Relaxed structures from a DFT study of Hf(MeCp)2Me(OMe) adsorbed on Ru(0001), with a quarter layer of O in hcp hollows (2×2)

They can include metastable forms and reference structures, such as a clean host or a free molecule. Learned potentials proposed many of the starting structures, and made any amorphous part.

A slab (C14H20HfO8Ru112), relaxed in r2SCAN+rVV10 with the first 56 atoms held:
155
Lattice="14.2712 0 0 -7.1356 12.3592 0 0 0 31" pbc="T T F"
Ru 4.077 0.589 5
Ru 11.213 0.589 5
Ru -0.51 1.471 5
Ru 6.626 1.471 5
Ru 2.039 2.354 5
Ru 9.174 2.354 5
Ru 4.587 3.237 5
Ru 11.723 3.237 5
Ru 0 4.12 5
Ru 7.136 4.12 5
Ru 2.548 5.003 5
Ru 9.684 5.003 5
Ru -2.039 5.885 5
Ru 5.097 5.885 5
Ru 0.51 6.768 5
Ru 7.645 6.768 5
Ru -4.077 7.651 5
Ru 3.058 7.651 5
Ru -1.529 8.534 5
Ru 5.607 8.534 5
Ru 1.019 9.416 5
Ru 8.155 9.416 5
Ru -3.568 10.299 5
Ru 3.568 10.299 5
Ru -1.019 11.182 5
Ru 6.116 11.182 5
Ru -5.606 12.065 5
Ru 1.529 12.065 5
Ru 5.606 0.294 7.126
Ru 12.742 0.294 7.126
Ru 1.019 1.177 7.126
Ru 8.155 1.177 7.126
Ru 3.568 2.06 7.126
Ru 10.703 2.06 7.126
Ru -1.019 2.943 7.126
Ru 6.116 2.943 7.126
Ru 1.529 3.825 7.126
Ru 8.665 3.825 7.126
Ru 4.077 4.708 7.126
Ru 11.213 4.708 7.126
Ru -0.51 5.591 7.126
Ru 6.626 5.591 7.126
Ru 2.039 6.474 7.126
Ru 9.174 6.474 7.126
Ru -2.549 7.357 7.126
Ru 4.587 7.357 7.126
Ru 0 8.239 7.126
Ru 7.136 8.239 7.126
Ru -4.587 9.122 7.126
Ru 2.548 9.122 7.126
Ru -2.039 10.005 7.126
Ru 5.097 10.005 7.126
Ru 0.51 10.888 7.126
Ru 7.645 10.888 7.126
Ru -4.077 11.771 7.126
Ru 3.058 11.771 7.126
Ru 4.079 0.585 9.216
Ru 9.175 2.349 9.216
Ru -0.004 4.117 9.214
Ru 5.094 5.89 9.236
Ru -4.077 7.651 9.212
Ru 1.025 9.416 9.223
Ru 6.11 11.175 9.223
Ru 11.233 0.611 9.272
Ru 6.633 1.447 9.287
Ru -0.54 1.475 9.273
Ru 2.052 2.368 9.268
Ru 4.559 3.23 9.265
Ru 11.732 3.206 9.273
Ru 7.16 4.129 9.265
Ru 2.552 4.979 9.267
Ru 9.66 5.005 9.268
Ru -2.021 5.908 9.272
Ru 7.655 6.745 9.268
Ru 0.481 6.774 9.275
Ru 3.088 7.663 9.295
Ru -1.52 8.505 9.274
Ru 5.573 8.524 9.297
Ru 8.172 9.436 9.274
Ru -3.596 10.306 9.274
Ru 3.579 10.264 9.271
Ru -1.002 11.205 9.278
Ru -5.597 12.035 9.272
Ru 1.496 12.073 9.277
Ru 1.012 1.172 11.268
Ru 6.108 2.957 11.308
Ru 1.61 3.798 11.349
Ru 4.003 4.613 11.326
Ru 11.216 4.706 11.267
Ru 6.747 5.56 11.327
Ru 9.129 6.403 11.35
Ru 2.028 6.47 11.298
Ru 7.141 8.241 11.3
Ru -2.04 10.006 11.271
Ru 3.055 11.776 11.265
Ru 5.693 0.27 11.374
Ru 12.712 0.383 11.373
Ru 8.102 1.107 11.373
Ru 10.8 2.042 11.373
Ru 3.519 2.13 11.355
Ru -1.079 2.875 11.37
Ru 8.658 3.91 11.355
Ru -0.552 5.674 11.356
Ru -2.454 7.339 11.371
Ru -0.069 8.18 11.361
Ru 2.624 9.13 11.353
Ru -4.604 9.211 11.354
Ru 5.033 9.965 11.352
Ru 7.74 10.881 11.362
Ru 0.475 10.98 11.374
Ru -4.139 11.7 11.37
Ru 4.544 7.468 11.567
O 4.069 0.592 12.503
O 9.179 2.36 12.502
O 0.004 4.122 12.502
O -4.08 7.649 12.5
O 1.004 9.415 12.51
O 6.126 11.184 12.51
O 5.159 5.708 12.569
H 6.642 8.429 13.245
H 2.26 6.899 13.275
H 5.118 3.224 13.372
H 6.848 3.842 13.426
O 4.482 7.589 13.77
H 8.392 8.535 13.778
H 2.71 3.788 13.895
H 0.82 5.951 13.863
C 5.945 3.597 14.008
H 8.282 5.709 14.004
C 7.357 8.488 14.115
H 3.053 9.066 14.079
C 1.695 6.521 14.171
H 4.735 9.609 14.19
C 4.058 8.772 14.41
H 7.101 9.44 14.581
H 6.212 2.79 14.695
H 1.362 7.435 14.663
C 2.982 4.369 14.767
Hf 5.155 5.706 14.769
C 7.681 6.036 14.842
C 2.593 5.7 15.02
C 7.144 7.327 15.012
H 4.029 8.63 15.495
C 3.747 3.902 15.864
H 4.158 2.912 15.967
C 7.332 5.25 15.97
H 7.622 4.225 16.137
C 6.41 7.325 16.228
C 3.178 6.081 16.258
H 5.908 8.178 16.66
C 3.843 4.949 16.795
C 6.578 6.058 16.838
H 3.039 7.031 16.752
H 4.313 4.89 17.761
H 6.212 5.774 17.809

A slab (C14H20HfO8Ru112), relaxed in r2SCAN+rVV10 with the first 56 atoms held:
155
Lattice="14.2712 0 0 -7.1356 12.3592 0 0 0 31" pbc="T T F"
Ru 4.077 0.589 5
Ru 11.213 0.589 5
Ru -0.51 1.471 5
Ru 6.626 1.471 5
Ru 2.039 2.354 5
Ru 9.174 2.354 5
Ru 4.587 3.237 5
Ru 11.723 3.237 5
Ru 0 4.12 5
Ru 7.136 4.12 5
Ru 2.548 5.003 5
Ru 9.684 5.003 5
Ru -2.039 5.885 5
Ru 5.097 5.885 5
Ru 0.51 6.768 5
Ru 7.645 6.768 5
Ru -4.077 7.651 5
Ru 3.058 7.651 5
Ru -1.529 8.534 5
Ru 5.607 8.534 5
Ru 1.019 9.416 5
Ru 8.155 9.416 5
Ru -3.568 10.299 5
Ru 3.568 10.299 5
Ru -1.019 11.182 5
Ru 6.116 11.182 5
Ru -5.606 12.065 5
Ru 1.529 12.065 5
Ru 5.606 0.294 7.126
Ru 12.742 0.294 7.126
Ru 1.019 1.177 7.126
Ru 8.155 1.177 7.126
Ru 3.568 2.06 7.126
Ru 10.703 2.06 7.126
Ru -1.019 2.943 7.126
Ru 6.116 2.943 7.126
Ru 1.529 3.825 7.126
Ru 8.665 3.825 7.126
Ru 4.077 4.708 7.126
Ru 11.213 4.708 7.126
Ru -0.51 5.591 7.126
Ru 6.626 5.591 7.126
Ru 2.039 6.474 7.126
Ru 9.174 6.474 7.126
Ru -2.549 7.357 7.126
Ru 4.587 7.357 7.126
Ru 0 8.239 7.126
Ru 7.136 8.239 7.126
Ru -4.587 9.122 7.126
Ru 2.548 9.122 7.126
Ru -2.039 10.005 7.126
Ru 5.097 10.005 7.126
Ru 0.51 10.888 7.126
Ru 7.645 10.888 7.126
Ru -4.077 11.771 7.126
Ru 3.058 11.771 7.126
Ru 4.075 0.587 9.216
Ru 9.176 2.353 9.218
Ru 0 4.115 9.219
Ru 5.097 5.882 9.22
Ru -4.078 7.647 9.219
Ru 1.022 9.414 9.215
Ru 6.114 11.18 9.219
Ru 11.231 0.61 9.279
Ru 6.636 1.446 9.273
Ru -0.54 1.476 9.28
Ru 2.057 2.375 9.277
Ru 4.557 3.243 9.277
Ru 11.732 3.206 9.279
Ru 7.154 4.14 9.278
Ru 2.558 4.972 9.277
Ru 9.653 5.007 9.279
Ru -2.022 5.902 9.277
Ru 7.654 6.737 9.278
Ru 0.484 6.768 9.273
Ru 3.078 7.671 9.276
Ru -1.524 8.506 9.269
Ru 5.578 8.538 9.279
Ru 8.169 9.435 9.278
Ru -3.595 10.303 9.273
Ru 3.577 10.268 9.277
Ru -1.005 11.197 9.269
Ru -5.601 12.038 9.277
Ru 1.504 12.071 9.275
Ru 1.017 1.177 11.274
Ru 6.114 2.942 11.273
Ru 11.21 4.705 11.274
Ru 2.039 6.471 11.272
Ru -0.045 8.162 11.349
Ru 7.133 8.235 11.274
Ru -2.041 10.004 11.307
Ru 3.057 11.767 11.275
Ru 5.702 0.29 11.353
Ru 12.712 0.378 11.375
Ru 8.096 1.109 11.367
Ru 10.795 2.039 11.377
Ru 3.536 2.147 11.372
Ru -1.079 2.874 11.375
Ru 1.621 3.808 11.376
Ru 8.635 3.907 11.376
Ru 4.02 4.64 11.374
Ru 6.72 5.572 11.376
Ru -0.539 5.675 11.37
Ru 9.115 6.403 11.376
Ru -2.459 7.327 11.365
Ru 4.557 7.439 11.374
Ru 2.645 9.101 11.373
Ru -4.627 9.2 11.363
Ru 5.039 9.937 11.375
Ru 7.739 10.869 11.373
Ru 0.492 10.976 11.355
Ru -4.146 11.71 11.36
O 4.074 0.585 12.506
O 9.171 2.345 12.512
O -0.001 4.121 12.505
O 5.099 5.883 12.508
O -4.072 7.65 12.512
O 1.021 9.414 12.506
O 6.12 11.179 12.506
C -1.976 10.081 13.492
H -0.973 9.648 13.554
H -2.073 11.154 13.648
H -2.799 9.46 13.855
H 6.21 0.969 14.215
H -0.394 7.518 14.189
H 2.303 11.17 14.255
H 8.604 0.357 14.533
H 2.044 8.636 14.764
H 5.023 2.09 14.855
C 1.679 11.731 14.964
H -3.722 11.998 14.953
C 5.797 1.376 15.145
C -0.566 7.822 15.215
O 0.495 11.037 15.217
H -2.762 7.488 15.453
H 6.598 1.919 15.648
C 1.88 8.389 15.814
Hf -1.143 10.239 15.768
C -3.067 11.901 15.809
C -1.822 7.8 15.887
H 2.248 11.868 15.89
C 5.237 0.312 16.032
H 2.386 7.441 16.017
C 0.424 8.266 16.11
H 2.351 9.157 16.427
C -3.24 11.004 16.891
H -4.048 10.297 17.006
C -1.61 8.239 17.202
C -0.233 8.581 17.332
C -1.346 12.232 17.261
H 6.698 0.255 17.705
C -2.17 11.213 17.796
H -2.363 8.335 17.968
H 0.252 8.941 18.229
H -2.017 10.703 18.734

A slab (C14H20HfO8Ru112), relaxed in r2SCAN+rVV10 with the first 56 atoms held:
155
Lattice="14.2712 0 0 -7.1356 12.3592 0 0 0 31" pbc="T T F"
Ru 4.077 0.589 5
Ru 11.213 0.589 5
Ru -0.51 1.471 5
Ru 6.626 1.471 5
Ru 2.039 2.354 5
Ru 9.174 2.354 5
Ru 4.587 3.237 5
Ru 11.723 3.237 5
Ru 0 4.12 5
Ru 7.136 4.12 5
Ru 2.548 5.003 5
Ru 9.684 5.003 5
Ru -2.039 5.885 5
Ru 5.097 5.885 5
Ru 0.51 6.768 5
Ru 7.645 6.768 5
Ru -4.077 7.651 5
Ru 3.058 7.651 5
Ru -1.529 8.534 5
Ru 5.607 8.534 5
Ru 1.019 9.416 5
Ru 8.155 9.416 5
Ru -3.568 10.299 5
Ru 3.568 10.299 5
Ru -1.019 11.182 5
Ru 6.116 11.182 5
Ru -5.606 12.065 5
Ru 1.529 12.065 5
Ru 5.606 0.294 7.126
Ru 12.742 0.294 7.126
Ru 1.019 1.177 7.126
Ru 8.155 1.177 7.126
Ru 3.568 2.06 7.126
Ru 10.703 2.06 7.126
Ru -1.019 2.943 7.126
Ru 6.116 2.943 7.126
Ru 1.529 3.825 7.126
Ru 8.665 3.825 7.126
Ru 4.077 4.708 7.126
Ru 11.213 4.708 7.126
Ru -0.51 5.591 7.126
Ru 6.626 5.591 7.126
Ru 2.039 6.474 7.126
Ru 9.174 6.474 7.126
Ru -2.549 7.357 7.126
Ru 4.587 7.357 7.126
Ru 0 8.239 7.126
Ru 7.136 8.239 7.126
Ru -4.587 9.122 7.126
Ru 2.548 9.122 7.126
Ru -2.039 10.005 7.126
Ru 5.097 10.005 7.126
Ru 0.51 10.888 7.126
Ru 7.645 10.888 7.126
Ru -4.077 11.771 7.126
Ru 3.058 11.771 7.126
Ru 4.076 0.588 9.216
Ru 9.176 2.353 9.218
Ru 0.001 4.115 9.219
Ru 5.096 5.883 9.22
Ru -4.078 7.646 9.217
Ru 1.021 9.414 9.218
Ru 6.113 11.18 9.218
Ru 11.232 0.609 9.278
Ru 6.637 1.447 9.272
Ru -0.54 1.476 9.279
Ru 2.057 2.375 9.276
Ru 4.557 3.243 9.277
Ru 11.733 3.206 9.278
Ru 7.153 4.14 9.277
Ru 2.558 4.973 9.277
Ru 9.653 5.007 9.277
Ru -2.022 5.901 9.278
Ru 7.654 6.737 9.277
Ru 0.483 6.77 9.279
Ru 3.077 7.671 9.278
Ru -1.521 8.506 9.272
Ru 5.577 8.538 9.279
Ru 8.168 9.435 9.274
Ru -3.592 10.303 9.27
Ru 3.577 10.268 9.278
Ru -1.003 11.197 9.269
Ru -5.601 12.038 9.275
Ru 1.504 12.07 9.276
Ru 5.7 0.292 11.349
Ru 1.018 1.176 11.274
Ru 6.114 2.942 11.273
Ru 11.209 4.704 11.274
Ru 2.039 6.471 11.274
Ru 7.133 8.235 11.273
Ru -2.04 10.002 11.307
Ru 3.058 11.768 11.274
Ru 12.714 0.377 11.375
Ru 8.096 1.108 11.368
Ru 10.797 2.039 11.376
Ru 3.537 2.147 11.372
Ru -1.078 2.874 11.375
Ru 1.621 3.807 11.376
Ru 8.634 3.907 11.374
Ru 4.02 4.639 11.374
Ru 6.719 5.573 11.376
Ru -0.539 5.675 11.372
Ru 9.114 6.402 11.373
Ru -2.457 7.324 11.363
Ru 4.557 7.44 11.375
Ru -0.049 8.165 11.363
Ru 2.642 9.103 11.378
Ru -4.631 9.2 11.354
Ru 5.04 9.937 11.376
Ru 7.738 10.868 11.369
Ru 0.491 10.973 11.361
Ru -4.146 11.71 11.356
O 4.079 0.586 12.505
O 9.173 2.348 12.506
O 0 4.12 12.507
O 5.097 5.883 12.508
O -4.071 7.646 12.507
O 1.016 9.417 12.514
O 6.123 11.179 12.51
C -2.124 10.03 13.492
H -2.254 11.115 13.556
H -3 9.411 13.672
H -1.166 9.629 13.833
H 6.648 0.178 14.106
H -5.628 12.127 14.133
H -5.378 9.449 14.325
H 4.447 1.796 14.712
H 8.646 7.782 14.807
H -2.789 7.568 15.02
C -0.653 12.281 15.146
C 8.799 8.79 15.196
C -5.283 12.313 15.159
H 1.871 1.036 15.324
O -4.012 11.767 15.336
H 0.656 10.49 15.412
C 4.867 1.855 15.718
H 7.903 9.095 15.737
H 5.508 2.739 15.762
Hf -2.517 10.682 15.798
C -0.04 11.199 15.841
H -6.005 11.858 15.847
C -3.025 8.196 15.869
C 5.657 0.632 16.038
C -4.271 8.839 16.085
H 4.049 1.996 16.425
C -2.158 8.502 16.944
H -1.146 8.144 17.064
C -0.494 11.233 17.168
C -4.159 9.551 17.305
C -1.425 12.307 17.284
H -4.936 10.162 17.743
C -2.863 9.346 17.838
H -0.215 10.548 17.953
H 5.19 0.243 18.184
H -2.492 9.743 18.77

A slab (C14H20HfO8Ru112), relaxed in r2SCAN+rVV10 with the first 56 atoms held:
155
Lattice="14.2712 0 0 -7.1356 12.3592 0 0 0 31" pbc="T T F"
Ru 4.077 0.589 5
Ru 11.213 0.589 5
Ru -0.51 1.471 5
Ru 6.626 1.471 5
Ru 2.039 2.354 5
Ru 9.174 2.354 5
Ru 4.587 3.237 5
Ru 11.723 3.237 5
Ru 0 4.12 5
Ru 7.136 4.12 5
Ru 2.548 5.003 5
Ru 9.684 5.003 5
Ru -2.039 5.885 5
Ru 5.097 5.885 5
Ru 0.51 6.768 5
Ru 7.645 6.768 5
Ru -4.077 7.651 5
Ru 3.058 7.651 5
Ru -1.529 8.534 5
Ru 5.607 8.534 5
Ru 1.019 9.416 5
Ru 8.155 9.416 5
Ru -3.568 10.299 5
Ru 3.568 10.299 5
Ru -1.019 11.182 5
Ru 6.116 11.182 5
Ru -5.606 12.065 5
Ru 1.529 12.065 5
Ru 5.606 0.294 7.126
Ru 12.742 0.294 7.126
Ru 1.019 1.177 7.126
Ru 8.155 1.177 7.126
Ru 3.568 2.06 7.126
Ru 10.703 2.06 7.126
Ru -1.019 2.943 7.126
Ru 6.116 2.943 7.126
Ru 1.529 3.825 7.126
Ru 8.665 3.825 7.126
Ru 4.077 4.708 7.126
Ru 11.213 4.708 7.126
Ru -0.51 5.591 7.126
Ru 6.626 5.591 7.126
Ru 2.039 6.474 7.126
Ru 9.174 6.474 7.126
Ru -2.549 7.357 7.126
Ru 4.587 7.357 7.126
Ru 0 8.239 7.126
Ru 7.136 8.239 7.126
Ru -4.587 9.122 7.126
Ru 2.548 9.122 7.126
Ru -2.039 10.005 7.126
Ru 5.097 10.005 7.126
Ru 0.51 10.888 7.126
Ru 7.645 10.888 7.126
Ru -4.077 11.771 7.126
Ru 3.058 11.771 7.126
Ru 4.077 0.585 9.218
Ru 9.177 2.351 9.216
Ru -0.002 4.117 9.219
Ru 5.095 5.884 9.217
Ru -4.076 7.65 9.218
Ru 1.02 9.412 9.218
Ru 6.116 11.179 9.22
Ru 11.233 0.609 9.276
Ru 6.632 1.444 9.269
Ru -0.539 1.476 9.279
Ru 2.053 2.373 9.278
Ru 4.56 3.24 9.273
Ru 11.732 3.205 9.277
Ru 7.15 4.135 9.269
Ru 2.554 4.975 9.277
Ru 9.659 5.008 9.275
Ru -2.021 5.907 9.278
Ru 7.655 6.743 9.274
Ru 0.479 6.772 9.279
Ru 3.076 7.672 9.277
Ru -1.52 8.503 9.278
Ru 5.577 8.539 9.277
Ru 8.173 9.437 9.278
Ru -3.598 10.304 9.279
Ru 3.577 10.269 9.277
Ru -1.003 11.199 9.276
Ru -5.598 12.034 9.278
Ru 1.503 12.065 9.274
Ru 8.11 1.099 11.349
Ru 1.017 1.172 11.274
Ru 6.114 2.942 11.306
Ru 11.213 4.705 11.274
Ru 2.037 6.474 11.274
Ru 7.133 8.239 11.273
Ru -2.042 10.002 11.274
Ru 3.058 11.768 11.273
Ru 5.696 0.264 11.364
Ru 12.712 0.377 11.374
Ru 10.8 2.04 11.374
Ru 3.527 2.138 11.363
Ru -1.077 2.874 11.374
Ru 1.623 3.806 11.374
Ru 8.647 3.913 11.355
Ru 4.009 4.647 11.36
Ru 6.721 5.587 11.354
Ru -0.539 5.675 11.375
Ru 9.116 6.406 11.367
Ru -2.456 7.336 11.377
Ru 4.556 7.443 11.372
Ru -0.06 8.171 11.374
Ru 2.64 9.104 11.376
Ru -4.617 9.204 11.376
Ru 5.04 9.936 11.374
Ru 7.739 10.869 11.376
Ru 0.48 10.972 11.369
Ru -4.136 11.7 11.376
O 4.083 0.588 12.514
O 9.175 2.351 12.506
O 0.003 4.117 12.506
O 5.093 5.881 12.506
O -4.08 7.643 12.511
O 1.018 9.418 12.506
O 6.118 11.18 12.508
C 6.176 3.013 13.491
H 7.176 2.574 13.563
H 6.087 4.085 13.66
H 5.342 2.395 13.836
H 9.743 5.006 14.118
H 7.514 0.352 14.156
H 7.348 6.142 14.284
H 10.014 1.433 14.77
H 6.049 7.222 14.753
H 4.405 4.9 14.974
C 9.732 4.619 15.146
C 7.366 0.64 15.191
C 6.831 6.572 15.15
O 8.624 3.791 15.327
H 10.66 4.063 15.313
H 5.156 0.421 15.434
H 7.555 7.185 15.687
C 9.842 1.066 15.783
Hf 6.925 3.069 15.797
C 5.057 4.788 15.829
H 9.698 5.475 15.831
H 10.283 0.068 15.858
C 6.113 0.671 15.87
C 6.249 5.526 16.046
C 8.384 1.007 16.089
H 10.367 1.718 16.481
C 4.863 3.9 16.913
H 4.034 3.22 17.035
C 6.357 1.068 17.193
C 7.752 1.328 17.322
C 6.79 5.078 17.276
H 7.71 5.436 17.718
C 5.942 4.082 17.815
H 5.615 1.188 17.968
H 8.26 1.642 18.223
H 6.082 3.572 18.755

A slab (C14H20HfO8Ru112), relaxed in r2SCAN+rVV10 with the first 56 atoms held:
155
Lattice="14.2712 0 0 -7.1356 12.3592 0 0 0 31" pbc="T T F"
Ru 4.077 0.589 5
Ru 11.213 0.589 5
Ru -0.51 1.471 5
Ru 6.626 1.471 5
Ru 2.039 2.354 5
Ru 9.174 2.354 5
Ru 4.587 3.237 5
Ru 11.723 3.237 5
Ru 0 4.12 5
Ru 7.136 4.12 5
Ru 2.548 5.003 5
Ru 9.684 5.003 5
Ru -2.039 5.885 5
Ru 5.097 5.885 5
Ru 0.51 6.768 5
Ru 7.645 6.768 5
Ru -4.077 7.651 5
Ru 3.058 7.651 5
Ru -1.529 8.534 5
Ru 5.607 8.534 5
Ru 1.019 9.416 5
Ru 8.155 9.416 5
Ru -3.568 10.299 5
Ru 3.568 10.299 5
Ru -1.019 11.182 5
Ru 6.116 11.182 5
Ru -5.606 12.065 5
Ru 1.529 12.065 5
Ru 5.606 0.294 7.126
Ru 12.742 0.294 7.126
Ru 1.019 1.177 7.126
Ru 8.155 1.177 7.126
Ru 3.568 2.06 7.126
Ru 10.703 2.06 7.126
Ru -1.019 2.943 7.126
Ru 6.116 2.943 7.126
Ru 1.529 3.825 7.126
Ru 8.665 3.825 7.126
Ru 4.077 4.708 7.126
Ru 11.213 4.708 7.126
Ru -0.51 5.591 7.126
Ru 6.626 5.591 7.126
Ru 2.039 6.474 7.126
Ru 9.174 6.474 7.126
Ru -2.549 7.357 7.126
Ru 4.587 7.357 7.126
Ru 0 8.239 7.126
Ru 7.136 8.239 7.126
Ru -4.587 9.122 7.126
Ru 2.548 9.122 7.126
Ru -2.039 10.005 7.126
Ru 5.097 10.005 7.126
Ru 0.51 10.888 7.126
Ru 7.645 10.888 7.126
Ru -4.077 11.771 7.126
Ru 3.058 11.771 7.126
Ru 4.078 0.583 9.216
Ru 9.173 2.349 9.218
Ru 0.001 4.119 9.217
Ru 5.098 5.882 9.218
Ru -4.077 7.648 9.216
Ru 1.018 9.417 9.238
Ru 6.112 11.179 9.214
Ru 11.229 0.607 9.27
Ru 6.634 1.441 9.279
Ru -0.537 1.477 9.274
Ru 2.056 2.37 9.278
Ru 4.561 3.239 9.279
Ru 11.731 3.207 9.275
Ru 7.155 4.139 9.274
Ru 2.554 4.984 9.273
Ru 9.655 5.006 9.275
Ru -2.025 5.902 9.277
Ru 7.654 6.736 9.274
Ru 0.487 6.772 9.261
Ru 3.07 7.666 9.262
Ru -1.522 8.507 9.27
Ru 5.58 8.538 9.278
Ru 8.171 9.437 9.274
Ru -3.597 10.303 9.273
Ru 3.576 10.271 9.272
Ru -0.999 11.2 9.276
Ru -5.598 12.036 9.275
Ru 1.498 12.065 9.277
Ru 1.016 1.174 11.272
Ru 6.118 2.94 11.273
Ru 11.211 4.706 11.273
Ru 2.038 6.469 11.311
Ru 7.133 8.234 11.272
Ru -2.042 10.003 11.289
Ru 3.054 11.768 11.292
Ru 5.702 0.281 11.365
Ru 12.726 0.38 11.352
Ru 8.088 1.112 11.363
Ru 3.539 2.146 11.369
Ru 10.794 2.051 11.361
Ru -1.085 2.869 11.367
Ru 1.619 3.794 11.363
Ru 8.635 3.906 11.37
Ru 4.029 4.633 11.361
Ru 6.727 5.571 11.369
Ru -0.546 5.677 11.361
Ru 9.12 6.402 11.368
Ru -2.454 7.33 11.358
Ru 4.56 7.447 11.363
Ru -0.033 8.2 11.361
Ru 2.603 9.109 11.364
Ru -4.63 9.199 11.355
Ru 5.042 9.928 11.358
Ru 0.486 10.945 11.385
Ru 7.741 10.866 11.37
Ru -4.145 11.71 11.361
O 4.085 0.583 12.502
O 9.17 2.341 12.507
O -0.015 4.116 12.487
O 5.111 5.893 12.487
O -4.064 7.646 12.497
O 6.112 11.171 12.495
O 1.02 9.398 12.789
H -1.945 10.438 13.299
H 2.621 12.004 13.255
C 2.093 6.335 13.433
H 1.415 5.561 13.8
H 3.103 6.135 13.798
H 1.766 7.301 13.825
H -1.07 7.468 13.801
H 4.379 12.054 13.754
H 3.813 9.113 13.888
H -3.364 9.453 13.858
C 3.352 12.038 14.113
C -2.505 10.035 14.187
H 5.937 0.636 14.502
H 7.621 1.197 14.49
H 10.266 0.64 14.579
O 0.228 11.518 14.58
C -0.961 8.015 14.73
H -2.862 10.939 14.682
C 3.373 9.525 14.789
C 6.938 0.447 14.909
Hf 0.871 9.732 14.889
C -1.595 9.24 15.048
C 3.108 10.895 15.027
C -0.165 7.616 15.83
H 0.429 6.717 15.886
C 2.968 8.783 15.924
H 6.902 0.58 15.998
H 3.052 7.713 16.042
C 2.527 10.992 16.316
C -1.171 9.601 16.353
C -0.314 8.591 16.84
H 2.196 11.909 16.781
C 2.46 9.698 16.874
H -1.468 10.498 16.877
H 0.133 8.561 17.819
H 2.106 9.459 17.862

A slab (C14H20HfO8Ru112), relaxed in r2SCAN+rVV10 with the first 56 atoms held:
155
Lattice="14.2712 0 0 -7.1356 12.3592 0 0 0 31" pbc="T T F"
Ru 4.077 0.589 5
Ru 11.213 0.589 5
Ru -0.51 1.471 5
Ru 6.626 1.471 5
Ru 2.039 2.354 5
Ru 9.174 2.354 5
Ru 4.587 3.237 5
Ru 11.723 3.237 5
Ru 0 4.12 5
Ru 7.136 4.12 5
Ru 2.548 5.003 5
Ru 9.684 5.003 5
Ru -2.039 5.885 5
Ru 5.097 5.885 5
Ru 0.51 6.768 5
Ru 7.645 6.768 5
Ru -4.077 7.651 5
Ru 3.058 7.651 5
Ru -1.529 8.534 5
Ru 5.607 8.534 5
Ru 1.019 9.416 5
Ru 8.155 9.416 5
Ru -3.568 10.299 5
Ru 3.568 10.299 5
Ru -1.019 11.182 5
Ru 6.116 11.182 5
Ru -5.606 12.065 5
Ru 1.529 12.065 5
Ru 5.606 0.294 7.126
Ru 12.742 0.294 7.126
Ru 1.019 1.177 7.126
Ru 8.155 1.177 7.126
Ru 3.568 2.06 7.126
Ru 10.703 2.06 7.126
Ru -1.019 2.943 7.126
Ru 6.116 2.943 7.126
Ru 1.529 3.825 7.126
Ru 8.665 3.825 7.126
Ru 4.077 4.708 7.126
Ru 11.213 4.708 7.126
Ru -0.51 5.591 7.126
Ru 6.626 5.591 7.126
Ru 2.039 6.474 7.126
Ru 9.174 6.474 7.126
Ru -2.549 7.357 7.126
Ru 4.587 7.357 7.126
Ru 0 8.239 7.126
Ru 7.136 8.239 7.126
Ru -4.587 9.122 7.126
Ru 2.548 9.122 7.126
Ru -2.039 10.005 7.126
Ru 5.097 10.005 7.126
Ru 0.51 10.888 7.126
Ru 7.645 10.888 7.126
Ru -4.077 11.771 7.126
Ru 3.058 11.771 7.126
Ru 4.078 0.585 9.22
Ru 9.174 2.349 9.217
Ru 0.002 4.118 9.215
Ru 5.096 5.883 9.219
Ru -4.079 7.646 9.217
Ru 1.024 9.413 9.234
Ru 6.114 11.179 9.216
Ru 11.23 0.609 9.274
Ru 6.635 1.444 9.281
Ru -0.538 1.475 9.277
Ru 2.057 2.375 9.277
Ru 4.557 3.243 9.279
Ru 11.733 3.207 9.275
Ru 7.151 4.137 9.274
Ru 2.558 4.977 9.279
Ru 9.652 5.006 9.274
Ru -2.024 5.9 9.276
Ru 7.653 6.736 9.275
Ru 0.479 6.768 9.265
Ru 3.078 7.67 9.267
Ru -1.525 8.512 9.26
Ru 5.579 8.537 9.275
Ru 8.17 9.435 9.278
Ru -3.583 10.302 9.275
Ru 3.577 10.27 9.271
Ru -1.004 11.193 9.265
Ru -5.6 12.039 9.278
Ru 1.503 12.067 9.275
Ru 1.018 1.178 11.274
Ru 6.113 2.94 11.275
Ru 11.207 4.705 11.272
Ru 2.03 6.486 11.278
Ru -0.038 8.187 11.348
Ru 7.133 8.234 11.272
Ru -2.039 9.999 11.316
Ru 3.057 11.766 11.291
Ru 5.707 0.275 11.368
Ru 12.722 0.382 11.362
Ru 8.089 1.106 11.364
Ru 10.797 2.051 11.36
Ru 3.537 2.153 11.37
Ru -1.081 2.873 11.37
Ru 1.619 3.805 11.369
Ru 8.631 3.905 11.368
Ru 4.023 4.642 11.372
Ru 6.719 5.571 11.371
Ru -0.55 5.671 11.355
Ru 9.112 6.397 11.367
Ru -2.452 7.331 11.362
Ru 4.562 7.44 11.365
Ru 2.63 9.098 11.368
Ru -4.627 9.2 11.361
Ru 5.045 9.933 11.357
Ru 0.496 10.933 11.369
Ru 7.743 10.867 11.37
Ru -4.142 11.71 11.363
O 4.086 0.598 12.487
O 9.168 2.341 12.499
O -0.008 4.126 12.495
O 5.101 5.895 12.508
O -4.074 7.63 12.487
O 6.115 11.18 12.499
O 1.048 9.355 12.751
H 3.414 11.487 13.339
C -2.16 9.996 13.443
H 1.562 5.997 13.451
H -2.968 9.351 13.796
H -1.214 9.614 13.832
H -2.318 11.01 13.821
H 10.026 0.755 13.925
H -0.816 7.148 14.046
H 0.288 11.812 14.022
C 3.21 12.123 14.242
H 5.515 8.31 14.272
C 1.311 6.532 14.368
O 3.551 8.867 14.463
H 4.073 6.168 14.649
H 5.248 10.036 14.576
C 0.042 7.085 14.702
H 4.184 12.207 14.724
Hf 1.651 9.025 14.754
C 4.893 9.029 14.819
C 0.803 11.401 14.882
C 2.196 11.474 15.115
C 2.153 6.596 15.498
C 3.535 6.052 15.591
H 3.497 4.983 15.818
H 5.034 8.852 15.892
C 0.201 10.691 15.944
C 0.107 7.521 16.034
H -0.854 10.486 16.047
C 2.451 10.8 16.338
H 4.104 6.54 16.383
C 1.422 7.25 16.516
H -0.693 7.986 16.587
H 3.425 10.669 16.786
C 1.225 10.329 16.854
H 1.791 7.453 17.511
H 1.089 9.794 17.78
